Relaxed structures from a DFT study of a regular Si-O bond near the interface of SiO2 on Si(001)

They can include metastable forms and reference structures, such as a clean host or a free molecule. Learned potentials proposed many of the starting structures, and made any amorphous part.

A reaction's end (H8O87Si166), relaxed in r2SCAN:
261
Lattice="12.1738 0 0 0 12.1738 0 -0.3008 0.1299 29.8115" pbc="T T T"
O 0.978 8.327 0
O 5.98 6.07 0.101
Si 9.368 11.251 0.111
O 3.819 1.386 0.215
Si 2.472 8.95 0.406
Si 2.268 0.922 0.54
O 10.425 10.088 0.477
Si 4.492 5.552 0.639
Si 11.738 7.678 0.63
Si 7.123 10.566 0.627
Si 5.297 1.919 0.703
Si 11.915 3.908 0.731
Si 7.469 6.618 0.668
Si 9.568 3.283 0.893
O 9.887 0.303 1.016
Si 2.329 10.981 1.683
Si 3.526 7.339 1.825
Si 6.12 0.076 1.927
Si 1.121 2.433 1.949
Si 7.21 8.588 1.93
Si 10.915 9.431 1.922
Si 8.42 4.966 2.032
Si 12.109 5.868 1.981
Si 4.827 3.736 2.071
Si 9.668 1.395 2.22
Si 4.179 11.559 3.149
Si 5.333 8.009 3.241
Si 0.52 10.417 3.164
Si 2.924 3.14 3.316
Si 1.77 6.64 3.26
Si 9.046 9.092 3.33
Si 7.81 0.688 3.436
Si 6.649 4.284 3.41
Si 10.253 5.554 3.385
Si 11.587 1.782 3.45
Si 1.128 8.548 4.543
Si 3.549 1.219 4.564
Si 5.997 6.178 4.643
Si 4.755 9.802 4.631
Si 10.879 3.679 4.694
Si 2.367 4.916 4.723
Si 8.446 10.96 4.67
Si -0.045 12.109 4.724
Si 7.208 2.481 4.789
Si 9.655 7.342 4.76
Si 1.782 0.608 6.02
Si 5.334 1.834 6.022
Si 0.523 4.305 6.048
Si 4.204 5.528 6.04
Si 11.524 7.97 6.02
Si 2.932 9.155 5.974
Si 6.598 10.368 6.013
Si 10.264 11.556 6.048
Si 9.067 3.072 6.08
Si 7.803 6.735 6.061
Si 9.669 1.227 7.4
Si 1.142 2.453 7.37
Si 4.776 3.675 7.384
Si 8.429 4.902 7.415
Si -0.074 6.134 7.393
Si 3.567 7.352 7.38
Si 7.205 8.558 7.411
Si 10.879 9.754 7.42
Si 2.357 10.964 7.383
Si 5.986 12.193 7.381
Si 7.822 0.636 8.736
Si 11.493 1.856 8.747
Si 2.955 3.077 8.742
Si 4.171 11.571 8.75
Si 6.599 4.271 8.761
Si 10.269 5.521 8.752
Si 1.752 6.725 8.75
Si 5.387 7.937 8.77
Si 9.042 9.143 8.775
Si 0.53 10.392 8.76
Si -0.078 0.051 10.12
Si 3.558 1.243 10.094
Si 7.23 2.456 10.117
Si 10.894 3.691 10.11
Si 2.368 4.897 10.115
Si 5.984 6.091 10.135
Si 9.634 7.303 10.14
Si 1.119 8.546 10.097
Si 4.781 9.763 10.12
Si 8.432 10.995 10.104
Si 5.388 1.842 11.449
Si 2.943 9.136 11.447
Si 1.742 0.659 11.486
Si 9.058 3.101 11.471
Si 0.563 4.275 11.477
Si 4.165 5.493 11.522
Si 7.811 6.676 11.513
Si 11.475 7.923 11.464
Si 6.606 10.392 11.466
Si 10.255 11.622 11.46
Si 9.675 1.294 12.825
Si -0.04 6.098 12.819
Si 7.182 8.545 12.795
Si 10.826 9.763 12.775
Si 2.326 10.959 12.775
Si 5.989 12.219 12.832
Si 1.181 2.481 12.898
Si 4.801 3.635 12.851
Si 8.44 4.862 12.925
Si 3.525 7.345 12.858
Si 8.985 9.192 14.128
Si 0.494 10.321 14.099
Si 4.133 11.549 14.139
Si 7.823 0.741 14.162
Si 11.49 1.898 14.218
Si 10.349 5.506 14.197
Si 5.365 7.976 14.172
Si 3.046 3.01 14.292
Si 6.569 4.224 14.284
Si 1.731 6.694 14.258
Si 9.713 7.397 15.448
Si 8.363 11.062 15.443
Si -0.107 12.15 15.429
Si 5.965 6.162 15.5
Si 3.583 1.099 15.636
Si 10.916 3.703 15.647
Si 2.503 4.889 15.609
Si 1.044 8.542 15.57
Si 4.766 9.778 15.559
Si 7.141 2.386 15.746
Si 7.932 6.585 16.661
Si 10.272 11.435 16.733
Si 1.767 0.102 16.818
Si 2.823 9.351 16.833
Si 6.435 10.922 16.785
Si 8.875 3.544 16.891
Si 0.681 4.314 16.93
Si 11.243 8.459 16.9
Si 5.535 1.044 17.003
Si 4.298 5.575 17.036
O 8.273 5.054 17.133
O 10.724 9.954 17.266
O 2.318 10.822 17.337
O 0.396 5.774 17.595
H 4.79 4.35 17.737
H 10.027 0.149 17.9
O 7.828 7.612 17.925
O 1.258 0.762 18.22
O 1.05 3.351 18.201
O 3.058 8.427 18.182
O 6.879 10.154 18.181
O 9.202 3.09 18.434
O 11.342 7.833 18.405
Si 4.131 7.304 18.678
Si 11.692 6.327 18.833
Si 7.021 8.674 18.829
O 10.349 5.452 18.951
O 5.525 8.079 18.991
Si 1.588 2.094 19.057
Si 4.62 1.348 19.208
O 3.2 2.179 19.255
Si 9.649 4.147 19.589
O 4.359 12.02 19.815
O 5.635 2.143 20.193
O 0.382 6.269 20.178
O 3.693 6.728 20.16
O 7.836 8.819 20.212
O 8.392 4.651 20.441
O 0.786 1.984 20.463
O 10.751 3.422 20.488
H 2.147 11.049 20.57
O 6.058 5.73 20.8
O 10.604 0.874 21.144
O 8.022 1.497 21.079
H 2.339 7.997 21.101
O 8.701 11.162 21.137
H 11.787 11.156 21.101
Si 3.48 11.404 21.055
Si 11.534 2.218 21.189
O 11.662 10.221 21.287
Si 4.697 6.362 21.405
H 0.373 9.851 21.395
Si 6.565 2.041 21.513
Si 7.261 4.939 21.533
Si 8.12 9.707 21.536
Si 9.113 0.449 21.657
Si 0.491 6.909 21.651
O 1.577 8.116 21.681
O 4.176 10.091 21.692
O 6.724 3.529 22.128
O 11.247 7.519 22.089
O 3.363 0.364 22.207
O 5.053 7.707 22.215
O 4.005 5.247 22.344
O 6.702 9.847 22.297
O 9.151 9.018 22.544
O 5.881 1.075 22.632
O 0.874 5.68 22.628
Si 5.23 9.269 22.594
O 11.769 2.678 22.719
O 7.765 5.854 22.771
Si 4.359 1.139 23.213
O 3.923 2.688 23.18
O 9.964 4.601 23.207
Si 10.367 8.233 23.226
O 9.032 0.557 23.271
Si 3.892 4.232 23.6
Si 10.996 3.539 23.854
Si 8.939 5.669 23.872
O 9.697 7.062 24.149
Si 1.106 5.312 24.176
O 11.297 9.126 24.215
O 4.985 9.44 24.195
O 2.471 4.484 24.317
O 11.31 0.257 24.451
Si 9.86 0.952 24.593
O 4.266 0.45 24.683
O -0.086 4.354 24.724
O 5.06 4.518 24.691
O 10.105 2.541 24.756
O 1.17 6.676 25.023
O 1.713 12.001 24.95
O 4.808 7.059 25.134
O 8.368 5.097 25.264
Si 5.441 8.513 25.451
O 7.068 8.498 25.596
Si 0.234 12.161 25.592
Si 11.19 9.373 25.82
Si 3.1 12.279 25.756
O 9.08 0.456 25.896
Si 4.952 5.629 25.867
O 9.599 9.435 26.091
O -0.23 10.749 26.276
Si 1.13 7.379 26.476
O 2.273 8.525 26.507
O 0.327 1.316 26.558
O 11.874 8.136 26.632
Si 8.083 9.267 26.608
O 2.922 1.399 26.726
Si 7.746 5.075 26.746
O 3.316 11.009 26.728
O 3.68 5.259 26.772
O 6.282 5.759 26.763
O 7.466 10.755 26.805
O 4.83 8.982 26.881
O 7.447 3.556 27.191
Si 8.287 12.098 27.178
Si 3.334 9.484 27.258
Si 1.567 1.928 27.452
O 1.756 3.549 27.611
O 1.385 6.207 27.587
O 7.272 1.034 27.75
Si 2.479 5.008 27.811
O 8.74 5.873 27.753
O 8.178 8.471 28.012
Si 7.285 2.511 28.404
O 9.329 11.732 28.359
Si 8.745 7.152 28.783
O 3.03 9.388 28.847
O 1.28 1.209 28.879
H -0.158 4.276 29.133
O 5.895 2.604 29.245
H 6.035 10.482 29.195
O 8.565 2.789 29.346
O 3.159 5.154 29.277
O 10.274 7.422 29.318

A reaction's end (H8O87Si166), relaxed in r2SCAN:
261
Lattice="12.1738 0 0 0 12.1738 0 -0.3008 0.1299 29.8115" pbc="T T T"
O 0.975 8.334 0.001
O 5.979 6.078 0.106
Si 9.364 11.257 0.115
O 3.803 1.401 0.219
Si 2.472 8.954 0.398
Si 2.254 0.931 0.538
O 10.41 10.081 0.469
Si 11.742 7.682 0.638
Si 7.115 10.578 0.625
Si 5.283 1.927 0.705
Si 11.902 3.92 0.719
Si 4.498 5.552 0.652
Si 7.466 6.629 0.676
Si 9.555 3.285 0.884
O 9.894 0.294 1.035
Si 2.321 10.989 1.673
Si 3.52 7.346 1.821
Si 6.109 0.086 1.923
Si 1.108 2.448 1.94
Si 7.201 8.602 1.929
Si 10.906 9.438 1.918
Si 8.413 4.971 2.031
Si 12.104 5.872 1.984
Si 4.828 3.742 2.082
Si 9.659 1.405 2.219
Si 4.165 11.573 3.14
Si 5.321 8.024 3.236
Si 0.507 10.434 3.153
Si 2.91 3.158 3.308
Si 1.763 6.656 3.256
Si 9.035 9.11 3.326
Si 7.797 0.706 3.429
Si 11.574 1.808 3.445
Si 6.645 4.3 3.416
Si 10.243 5.571 3.381
Si 1.111 8.567 4.533
Si 3.532 1.237 4.55
Si 5.985 6.197 4.64
Si 4.737 9.818 4.622
Si 10.867 3.7 4.691
Si 2.357 4.935 4.717
Si 8.429 10.979 4.663
Si 12.11 12.129 4.708
Si 7.197 2.497 4.787
Si 9.64 7.36 4.755
Si 1.759 0.637 5.999
Si 5.316 1.855 6.008
Si 0.51 4.334 6.04
Si 4.19 5.549 6.034
Si 11.508 7.995 6.013
Si 2.911 9.179 5.963
Si 6.577 10.389 6.002
Si 10.245 11.581 6.036
Si 9.053 3.096 6.074
Si 7.787 6.76 6.058
Si 5.961 0.041 7.365
Si 9.651 1.253 7.389
Si 1.128 2.482 7.354
Si 4.76 3.694 7.372
Si 8.411 4.925 7.408
Si 12.084 6.161 7.386
Si 3.545 7.377 7.368
Si 7.183 8.586 7.405
Si 10.857 9.783 7.409
Si 2.327 10.996 7.358
Si 7.796 0.663 8.716
Si 11.477 1.893 8.724
Si 2.938 3.101 8.731
Si 6.578 4.293 8.747
Si 10.25 5.551 8.742
Si 1.734 6.752 8.742
Si 0.506 10.43 8.743
Si 4.13 11.613 8.722
Si 5.359 7.971 8.758
Si 9.018 9.181 8.765
Si -0.095 0.098 10.099
Si 3.533 1.273 10.094
Si 7.198 2.474 10.102
Si 10.873 3.718 10.095
Si 2.353 4.919 10.102
Si 5.953 6.116 10.112
Si 9.608 7.338 10.121
Si 1.098 8.584 10.073
Si 4.728 9.812 10.084
Si 8.409 11.037 10.095
Si 9.029 3.115 11.443
Si 11.453 7.968 11.434
Si 2.91 9.176 11.435
Si 6.54 10.467 11.413
Si 10.242 11.691 11.44
Si 1.713 0.691 11.485
Si 5.358 1.882 11.453
Si 0.547 4.294 11.459
Si 4.145 5.519 11.516
Si 7.775 6.712 11.479
Si 7.083 8.606 12.696
Si 10.816 9.827 12.729
Si 5.967 0.096 12.841
Si 9.661 1.345 12.842
Si -0.052 6.135 12.767
Si 3.496 7.377 12.834
Si 2.292 10.99 12.777
Si 1.154 2.509 12.904
Si 4.77 3.669 12.869
Si 8.396 4.876 12.87
Si 8.876 9.327 13.951
Si 10.316 5.521 14.088
Si 5.326 8.024 14.147
Si 0.463 10.348 14.116
Si 4.102 11.591 14.135
Si 7.805 0.814 14.187
Si 1.71 6.709 14.228
Si 11.475 1.952 14.255
Si 3.007 3.043 14.311
Si 6.558 4.258 14.285
Si 9.565 7.477 15.111
Si 8.322 11.099 15.425
Si 5.92 6.204 15.473
Si 4.717 9.813 15.55
Si -0.134 12.177 15.463
Si 3.561 1.129 15.647
Si 10.939 3.825 15.644
Si 2.455 4.929 15.623
Si 1.034 8.527 15.569
Si 7.167 2.468 15.801
Si 7.918 6.681 16.528
Si 11.087 8.414 16.572
Si 10.241 11.385 16.733
Si 1.754 0.118 16.846
Si 6.389 10.964 16.773
Si 8.942 3.689 16.91
Si 2.801 9.354 16.87
Si 5.523 1.101 17.008
Si 0.661 4.459 17.026
Si 4.276 5.585 17.012
O 8.364 5.216 17.101
O 10.666 9.86 17.194
O 2.283 10.824 17.355
H 4.787 4.347 17.676
O 0.453 5.893 17.746
O 10.663 7.352 17.803
O 7.937 7.748 17.797
H 9.991 12.198 17.952
H 9.759 7.496 18.143
O 1.273 0.795 18.243
O 1.012 3.377 18.201
O 3.126 8.448 18.213
O 6.817 10.192 18.177
O 9.378 3.308 18.435
Si 4.169 7.279 18.677
Si 7.048 8.704 18.771
O 5.614 7.985 18.93
Si 11.832 6.54 19.041
Si 1.579 2.142 19.072
Si 4.597 1.385 19.214
O 3.197 2.247 19.251
O 0.054 8.147 19.265
O 10.448 5.665 19.364
Si 9.756 4.269 19.706
O 4.307 12.049 19.783
H 0.76 8.344 19.888
O 7.89 8.817 20.139
O 5.628 2.138 20.217
O 3.766 6.697 20.168
O 0.551 5.935 20.311
O 0.804 2.006 20.486
O 8.391 4.605 20.48
O 10.75 3.398 20.594
H 2.222 10.881 20.636
O 6.072 5.653 20.873
O 8.016 1.418 21.05
O 8.767 11.11 21.129
Si 3.533 11.367 21.059
O 10.627 0.849 21.169
Si 11.558 2.189 21.24
H 2.503 7.646 21.176
Si 6.58 1.983 21.52
Si 4.723 6.318 21.452
Si 8.234 9.632 21.501
Si 9.138 0.413 21.648
Si 7.287 4.868 21.592
Si 0.635 6.636 21.747
O 4.405 10.14 21.659
O 1.756 7.821 21.764
O 3.368 0.325 22.21
O 6.767 3.449 22.18
O 11.436 7.367 22.186
O 5.082 7.684 22.222
O 9.395 8.931 22.35
O 3.992 5.242 22.415
O 6.88 9.67 22.374
O 5.893 0.998 22.622
Si 5.343 9.233 22.601
O 11.802 2.603 22.787
O 0.923 5.423 22.761
O 7.801 5.78 22.826
Si 4.374 1.097 23.21
O 3.984 2.66 23.176
Si 10.484 8.133 23.216
O 9.02 0.509 23.263
O 10.062 4.596 23.282
Si 3.929 4.188 23.652
Si 11.034 3.47 23.919
Si 8.989 5.633 23.915
O 9.703 7.058 24.155
O 11.339 9.098 24.209
O 5.041 9.426 24.189
Si 1.151 5.149 24.317
O 11.284 0.209 24.471
O 2.542 4.364 24.458
Si 9.832 0.906 24.593
O 4.269 0.422 24.686
O 5.111 4.494 24.727
O 10.067 2.493 24.765
O -0.042 4.192 24.868
O 1.707 11.997 24.937
O 1.178 6.561 25.087
O 4.836 7.041 25.14
O 8.429 5.08 25.315
Si 5.468 8.496 25.453
O 7.094 8.473 25.601
Si 0.232 12.14 25.594
Si 3.094 12.259 25.748
Si 11.215 9.347 25.815
O 9.038 0.418 25.888
Si 4.985 5.619 25.89
O 9.621 9.425 26.08
O -0.202 10.718 26.28
Si 1.142 7.336 26.502
O 2.286 8.482 26.498
O 0.327 1.3 26.555
O 11.888 8.102 26.629
Si 8.11 9.243 26.609
O 2.922 1.373 26.727
O 3.3 10.98 26.71
Si 7.768 5.053 26.778
O 3.717 5.269 26.811
O 6.318 5.764 26.782
O 7.471 10.718 26.833
O 4.839 8.972 26.873
O 7.437 3.532 27.192
Si 3.336 9.459 27.245
Si 8.269 12.078 27.188
Si 1.569 1.916 27.445
O 1.778 3.537 27.607
O 1.409 6.196 27.643
O 7.248 1.011 27.759
Si 2.504 4.991 27.835
O 8.756 5.826 27.81
O 8.209 8.44 28.005
Si 7.269 2.492 28.406
O 9.327 11.747 28.366
Si 8.757 7.134 28.803
O 3.029 9.375 28.835
O 1.27 1.21 28.876
H -0.168 4.294 29.124
O 5.879 2.604 29.243
H 6.029 10.492 29.192
O 8.548 2.771 29.349
O 3.172 5.117 29.306
O 10.285 7.412 29.329

A reaction's end (H8O87Si166), relaxed in HSE06:
261
Lattice="12.1738 0 0 0 12.1738 0 -0.3008 0.1299 29.8115" pbc="T T T"
O 0.961 8.333 0.034
O 5.979 6.08 0.134
Si 9.361 11.264 0.138
O 3.824 1.386 0.244
Si 2.455 8.958 0.42
O 10.426 10.118 0.513
Si 2.274 0.928 0.564
Si 5.303 1.929 0.71
Si 4.489 5.562 0.653
Si 7.465 6.618 0.701
Si 11.719 7.69 0.656
Si 7.122 10.57 0.657
Si 11.908 3.915 0.765
Si 9.563 3.299 0.929
O 9.861 0.33 1.027
Si 2.326 10.986 1.702
Si 3.517 7.347 1.835
Si 6.118 0.086 1.943
Si 10.908 9.443 1.947
Si 1.118 2.436 1.969
Si 12.097 5.879 2.003
Si 7.206 8.593 1.954
Si 4.823 3.742 2.079
Si 8.413 4.973 2.068
Si 9.657 1.406 2.242
Si 0.519 10.421 3.182
Si 4.177 11.563 3.159
Si 2.921 3.145 3.326
Si 1.764 6.646 3.27
Si 5.323 8.013 3.253
Si 9.039 9.097 3.349
Si 6.638 4.286 3.428
Si 10.249 5.562 3.408
Si 7.802 0.692 3.454
Si 11.584 1.782 3.462
Si 3.542 1.222 4.569
Si 1.125 8.551 4.553
Si 4.749 9.806 4.639
Si 10.875 3.679 4.7
Si 2.361 4.92 4.729
Si 5.987 6.183 4.651
Si 8.437 10.963 4.683
Si 12.121 12.11 4.735
Si 7.198 2.484 4.803
Si 9.649 7.348 4.776
Si 1.776 0.611 6.022
Si 5.324 1.834 6.028
Si 4.197 5.53 6.044
Si 11.521 7.974 6.027
Si 2.927 9.158 5.979
Si 6.589 10.368 6.019
Si 9.061 3.074 6.082
Si 0.517 4.306 6.05
Si 7.795 6.738 6.066
Si 10.256 11.557 6.055
Si 9.661 1.23 7.399
Si 1.135 2.454 7.368
Si 4.767 3.676 7.383
Si 8.422 4.903 7.413
Si 12.094 6.135 7.39
Si 3.559 7.353 7.38
Si 7.197 8.56 7.413
Si 10.873 9.756 7.423
Si 2.349 10.966 7.382
Si 5.976 12.194 7.381
Si 7.813 0.636 8.73
Si 11.485 1.856 8.739
Si 2.946 3.077 8.737
Si 10.263 5.521 8.743
Si 1.744 6.724 8.744
Si 4.161 11.573 8.746
Si 6.592 4.268 8.752
Si 5.38 7.935 8.764
Si 9.035 9.144 8.771
Si 0.523 10.393 8.757
Si -0.087 0.051 10.11
Si 3.549 1.246 10.087
Si 7.221 2.454 10.106
Si 10.886 3.691 10.096
Si 2.356 4.896 10.105
Si 5.976 6.087 10.122
Si 9.626 7.301 10.127
Si 1.112 8.544 10.086
Si 4.77 9.762 10.106
Si 8.425 10.997 10.095
Si 5.379 1.845 11.437
Si 11.466 7.92 11.447
Si 2.937 9.131 11.432
Si 6.595 10.393 11.443
Si 10.248 11.626 11.45
Si 1.731 0.661 11.471
Si 9.052 3.097 11.451
Si 0.552 4.27 11.464
Si 4.157 5.488 11.503
Si 7.804 6.669 11.495
Si 2.316 10.957 12.747
Si 9.676 1.302 12.812
Si 4.786 3.637 12.838
Si -0.055 6.093 12.798
Si 3.521 7.335 12.835
Si 7.168 8.543 12.761
Si 10.818 9.76 12.752
Si 5.981 12.216 12.808
Si 1.168 2.477 12.884
Si 8.43 4.852 12.901
Si 7.816 0.744 14.129
Si 5.363 7.969 14.144
Si 8.966 9.189 14.089
Si 0.487 10.32 14.068
Si 4.123 11.547 14.106
Si 11.483 1.91 14.219
Si 10.333 5.491 14.173
Si 1.726 6.679 14.222
Si 3.031 3.003 14.274
Si 6.56 4.225 14.26
Si 9.68 7.386 15.399
Si 8.364 11.064 15.398
Si -0.113 12.143 15.405
Si 5.969 6.164 15.482
Si 1.045 8.529 15.517
Si 4.752 9.774 15.515
Si 3.573 1.087 15.606
Si 2.476 4.88 15.585
Si 7.121 2.381 15.706
Si 10.917 3.722 15.656
Si 7.932 6.569 16.666
Si 6.427 10.925 16.715
Si 10.274 11.398 16.7
Si 1.766 0.08 16.79
Si 11.242 8.415 16.815
Si 2.815 9.33 16.791
Si 8.854 3.519 16.855
Si 5.521 1.034 16.969
Si 0.682 4.344 16.963
Si 4.288 5.548 16.978
O 8.259 5.032 17.122
O 10.731 9.91 17.206
O 2.312 10.796 17.293
H 4.781 4.327 17.681
O 0.498 5.787 17.677
H 10.028 0.081 17.888
O 7.87 7.574 17.977
O 3.05 8.387 18.123
O 6.897 10.14 18.094
O 1.274 0.731 18.196
O 1.058 3.307 18.167
O 11.291 7.755 18.297
O 9.123 2.975 18.379
Si 4.134 7.273 18.605
O 10.49 5.145 18.731
Si 6.998 8.685 18.778
Si 11.637 6.282 18.854
O 5.515 8.078 18.878
Si 1.59 2.062 19.035
Si 4.611 1.315 19.191
O 3.201 2.157 19.238
Si 9.656 4.011 19.516
H 9.149 7.172 19.666
O 4.33 11.995 19.797
O 3.765 6.692 20.101
O 5.648 2.085 20.17
O 0.316 6.303 20.208
O 7.744 8.877 20.197
O 8.419 4.608 20.348
O 9.844 7.003 20.308
O 0.781 1.942 20.435
O 10.687 3.281 20.48
H 10.115 7.869 20.613
H 2.168 10.952 20.631
O 6.135 5.76 20.768
H 2.508 7.746 20.963
O 8.027 1.474 21.108
Si 3.496 11.376 21.067
O 10.613 0.787 21.183
Si 11.536 2.13 21.183
O 8.664 11.152 21.151
Si 4.753 6.349 21.365
Si 6.565 2.027 21.499
Si 7.324 4.92 21.472
Si 8.107 9.696 21.549
O 1.847 7.948 21.634
Si 9.112 0.425 21.683
Si 0.594 6.94 21.656
O 4.295 10.126 21.705
O 6.737 3.53 22.06
O 3.37 0.356 22.199
O 5.065 7.691 22.194
O 11.518 7.807 22.17
O 4.067 5.215 22.281
O 9.281 9.014 22.406
O 6.772 9.746 22.431
O 5.869 1.103 22.644
O 0.799 5.673 22.638
Si 5.253 9.234 22.628
O 11.788 2.626 22.701
O 7.833 5.801 22.73
Si 4.341 1.146 23.212
O 3.893 2.69 23.181
O 10.027 4.577 23.213
Si 10.439 8.282 23.249
O 9.032 0.513 23.297
Si 3.912 4.243 23.564
Si 11.039 3.492 23.843
Si 8.998 5.652 23.839
O 9.766 7.053 24.06
Si 1.1 5.31 24.17
O 4.966 9.398 24.218
O 2.509 4.564 24.277
O 11.22 9.233 24.295
O 11.297 0.228 24.507
Si 9.852 0.932 24.615
O 4.234 0.459 24.682
O 10.118 2.518 24.741
O -0.029 4.281 24.718
O 5.077 4.517 24.659
O 1.116 6.67 25.027
O 1.688 11.986 24.998
O 4.807 7.042 25.169
O 8.427 5.142 25.258
Si 5.428 8.497 25.487
O 7.052 8.512 25.648
Si 0.219 12.158 25.653
Si 3.087 12.279 25.771
O 9.059 0.463 25.917
Si 4.965 5.596 25.86
Si 11.162 9.399 25.908
O 9.579 9.418 26.203
O -0.254 10.767 26.371
Si 1.125 7.378 26.474
O 2.26 8.53 26.497
O 0.322 1.323 26.597
O 2.915 1.393 26.744
Si 7.783 5.085 26.733
O 6.305 5.727 26.736
O 11.875 8.14 26.653
Si 8.049 9.277 26.678
O 3.323 11.007 26.734
O 3.711 5.197 26.775
O 7.449 10.771 26.847
O 4.806 8.969 26.907
O 7.503 3.566 27.193
Si 8.277 12.112 27.207
Si 3.312 9.485 27.265
Si 1.57 1.93 27.479
O 1.762 3.549 27.638
O 1.42 6.205 27.57
O 7.279 1.06 27.776
Si 2.501 5.001 27.814
O 8.74 5.906 27.754
O 8.117 8.479 28.079
Si 7.297 2.54 28.418
O 9.316 11.74 28.385
Si 8.728 7.158 28.813
O 2.991 9.394 28.849
O 1.289 1.215 28.905
H -0.173 4.277 29.165
H 6.032 10.487 29.228
O 5.901 2.623 29.253
O 3.172 5.175 29.279
O 10.253 7.442 29.345
O 8.558 2.827 29.377
